Relaxed structures: P63/mmc MoTe2(0001) on P42/mnm ZnF2(100)

8 cells of MoTe2(0001) on 6 of ZnF2(100), with [1-100] along [001]; the film is strained by +2.0% and −0.9% in the plane and −0.2% along its normal. The learned potential PET-MAD placed the film on the substrate, for up to three pairs of terminations. DFT then relaxed up to 6 Å on each side of the interface, with the rest of the substrate held and the rest of the film rigid, and the same atoms of each slab alone.

The strained slab of P63/mmc MoTe2(0001) alone (32 Mo and 64 Te atoms), relaxed in r2SCAN+rVV10:
96
Lattice="6.264 0 0 0 14.0489 0 0 0 38.4" pbc="T T F"
Te 3.181 0.85 6.824
Te 0.05 2.604 6.825
Te 3.184 4.359 6.826
Te 0.05 6.117 6.825
Te 3.184 7.872 6.825
Te 0.05 9.629 6.824
Te 3.182 11.384 6.824
Te 0.05 13.142 6.825
Mo 5.258 0.852 8.61
Mo 2.125 2.607 8.61
Mo 5.259 4.364 8.61
Mo 2.127 6.118 8.61
Mo 5.259 7.876 8.61
Mo 2.126 9.631 8.611
Mo 5.258 11.388 8.609
Mo 2.126 13.143 8.609
Te 3.181 0.851 10.396
Te 0.048 2.607 10.399
Te 3.183 4.362 10.398
Te 0.049 6.12 10.398
Te 3.181 7.875 10.398
Te 0.049 9.633 10.398
Te 3.182 11.388 10.396
Te 0.049 13.143 10.397
Te 5.226 0.846 13.867
Te 2.094 2.602 13.867
Te 5.226 4.358 13.867
Te 2.094 6.115 13.867
Te 5.226 7.871 13.867
Te 2.094 9.627 13.867
Te 5.226 11.383 13.867
Te 2.094 13.139 13.867
Mo 3.147 0.845 15.658
Mo 0.015 2.601 15.658
Mo 3.147 4.357 15.658
Mo 0.015 6.113 15.658
Mo 3.147 7.869 15.658
Mo 0.015 9.625 15.658
Mo 3.147 11.382 15.658
Mo 0.015 13.138 15.658
Te 5.225 0.845 17.449
Te 2.092 2.601 17.449
Te 5.225 4.357 17.449
Te 2.092 6.113 17.449
Te 5.225 7.869 17.449
Te 2.092 9.625 17.449
Te 5.225 11.382 17.449
Te 2.092 13.138 17.449
Te 3.148 0.853 20.961
Te 0.016 2.609 20.961
Te 3.148 4.365 20.961
Te 0.016 6.121 20.961
Te 3.148 7.877 20.961
Te 0.016 9.633 20.961
Te 3.148 11.389 20.961
Te 0.016 13.145 20.961
Mo 5.225 0.852 22.752
Mo 2.093 2.608 22.752
Mo 5.225 4.365 22.752
Mo 2.093 6.121 22.752
Mo 5.225 7.877 22.752
Mo 2.093 9.633 22.752
Mo 5.225 11.389 22.752
Mo 2.093 13.145 22.752
Te 3.148 0.85 24.543
Te 0.016 2.606 24.543
Te 3.148 4.362 24.543
Te 0.016 6.118 24.543
Te 3.148 7.874 24.543
Te 0.016 9.63 24.543
Te 3.148 11.386 24.543
Te 0.016 13.143 24.543
Te 5.195 0.847 28.004
Te 2.063 2.603 28.004
Te 5.195 4.359 28.004
Te 2.063 6.115 28.004
Te 5.195 7.871 28.004
Te 2.063 9.627 28.004
Te 5.195 11.383 28.004
Te 2.063 13.139 28.004
Mo 3.115 0.845 29.791
Mo 6.247 2.602 29.791
Mo 3.115 4.358 29.791
Mo 6.247 6.114 29.791
Mo 3.115 7.87 29.791
Mo 6.247 9.626 29.791
Mo 3.115 11.382 29.791
Mo 6.247 13.138 29.791
Te 5.194 0.845 31.576
Te 2.062 2.601 31.576
Te 5.194 4.357 31.576
Te 2.062 6.113 31.576
Te 5.194 7.869 31.576
Te 2.062 9.625 31.576
Te 5.194 11.382 31.576
Te 2.062 13.138 31.576
